Relaxed structures from a DFT study of interstitial O in amorphous In-Ga-Zn oxide (In:Ga:Zn = 1:1:4)

They can include metastable forms and reference structures, such as a clean host or a free molecule. Learned potentials proposed many of the starting structures, and made any amorphous part.

A periodic cell (Ga12In12O85Zn48, charge -2), relaxed in HSE06:
157
Lattice="12.5053 0 0 0 12.5053 0 0 0 12.5053" pbc="T T T"
O 5.713 5.253 0.015
O 0.523 7.835 0.007
O 1.156 1.894 0.302
Zn 11.173 7.348 0.419
O 5.308 11.085 0.425
Zn 6.661 9.737 0.542
In 7.846 5.411 0.636
O 9.953 5.68 0.619
O 5.507 8.097 0.627
Zn 3.59 8.408 0.552
Ga 3.672 5.136 0.692
O 8.565 10.026 0.838
O 10.695 12.321 0.821
Zn 1.155 9.449 0.864
O 1.748 5.269 1.036
O 6.071 2.751 1.19
O 0.572 11.202 1.22
Ga 7.519 1.647 1.297
In 10.91 1.854 1.317
Zn 1.2 3.478 1.435
Zn 1.418 0.413 1.643
O 9.002 2.641 1.733
O 3.286 0.809 1.929
O 2.381 8.37 2.065
In 5.007 12.217 2.072
O 11.822 3.569 2.246
Zn 1.194 6.761 2.213
O 11.741 6.831 2.3
O 4.231 5.091 2.433
Zn 10.721 5.145 2.367
O 7.065 5.917 2.449
Zn 5.897 7.495 2.489
Zn 5.893 4.152 2.557
O 6.927 0.502 2.689
O 6.809 9.28 2.655
Ga 8.592 9.634 2.658
O 12.322 0.924 2.802
In 11.47 11.473 2.814
O 9.217 7.996 3.346
O 1.932 3.26 3.374
O 11.995 9.456 3.358
O 9.492 11.059 3.415
Ga 11.023 7.92 3.622
Zn 2.982 1.624 3.717
Zn 8.81 3.119 3.672
O 4.762 11.215 3.785
O 9.569 4.906 3.934
Zn 2.976 8.235 3.913
In 0.002 2.803 4.046
O 6.9 3.357 4.012
Zn 3.045 4.832 3.954
Zn 8.211 6.318 3.981
O 4.886 7.935 4.119
O 9.724 1.516 4.202
O 1.821 6.449 4.188
Zn 8.498 12.498 4.19
Zn 6.241 1.523 4.285
Zn 5.835 9.719 4.286
O 2.152 0.244 4.847
O 4.507 2.019 4.768
Zn 0.504 9.692 5.01
O 11.336 6.914 5.127
Zn 3.422 11.346 5.119
O 2.441 9.621 5.171
O 12.08 11.403 5.337
Zn 5.985 4.119 5.548
O 12.249 4.462 5.471
O 6.966 5.937 5.53
O 7.261 10.242 5.466
O 4.216 5.058 5.554
Ga 0.57 6.295 5.572
O 7.3 0.651 5.707
Zn 5.094 6.887 5.743
O 12.282 1.819 5.822
Zn 10.311 4.959 5.765
Ga 0.721 0.227 5.949
Zn 10.348 1.669 6.002
O 0.607 8.192 6.367
O 9.883 9.296 6.403
Zn 4.195 1.983 6.616
Zn 10.613 11.077 6.605
O 4.507 10.917 6.699
O 9.411 3.247 6.793
Ga 8.127 9.263 6.762
In 6.387 11.654 6.834
Zn 11.147 7.947 6.861
O 2.381 2.93 6.966
O 6.044 2.917 7.115
Zn 0.437 3.396 7.066
Zn 3.049 4.739 7.074
O 9.566 6.227 7.104
O 9.721 0.263 7.201
Ga 7.725 6.221 7.199
O 4.12 7.65 7.226
In 2.447 8.829 7.186
O 1.256 5.669 7.271
O 7.039 7.917 7.394
In 7.879 1.81 7.491
O 1.065 0.22 7.725
O 7.453 10.352 8.14
O 3.999 0.867 8.183
Zn 2.183 1.597 8.418
O 11.278 10.836 8.44
Zn 3.693 11.451 8.371
Zn 10.158 3.532 8.612
O 7.104 5.213 8.573
O 2.156 10.311 8.626
O 6.823 0.317 8.695
O 11.999 3.01 8.708
Zn 5.657 3.935 8.746
O 11.786 7.516 8.788
O 3.912 4.823 8.873
Ga 0.805 6.465 8.901
Zn 10.056 6.652 8.998
Zn 3.889 6.77 8.957
Zn 0.546 11.432 9.049
In 6.161 9.001 9.121
In 10.368 0.214 9.208
O 2.151 7.688 9.242
O 9.091 1.96 9.334
O 9.154 8.306 9.405
Zn 5.212 0.997 9.702
O 4.886 10.608 9.745
Zn 7.672 11.36 9.82
O 9.912 5.003 9.876
In 10.926 9.414 9.934
O 5.327 7.396 10.011
O 2.066 2.37 10.153
O 6.042 2.687 10.232
Zn 7.949 5.29 10.23
Zn 2.733 4.187 10.277
O 1.073 5.296 10.313
O 12.1 0.368 10.392
Zn 1.867 9.284 10.356
O 9.468 11.365 10.53
In 0.085 2.384 10.64
O 0.174 10.234 10.764
Zn 7.928 2.137 10.868
O 7.173 9.646 10.946
O 4.002 0.377 11.153
Ga 8.548 8.434 11.187
Ga 4.256 11.085 11.428
O 7.618 6.846 11.554
O 8.126 3.962 11.667
Zn 10.146 4.349 11.696
Ga 5.548 6.895 11.72
Zn 1.512 6.382 11.832
O 10.272 8.54 11.774
Zn 5.55 3.357 11.949
O 2.92 9.848 11.899
Zn 2.911 1.727 11.95
O 11.113 2.789 11.958
O 3.564 3.654 12.045
Zn 12.101 11.693 12.011
O 3.517 6.647 12.068
O 7.853 0.755 12.235
Zn 9.051 11.681 12.461
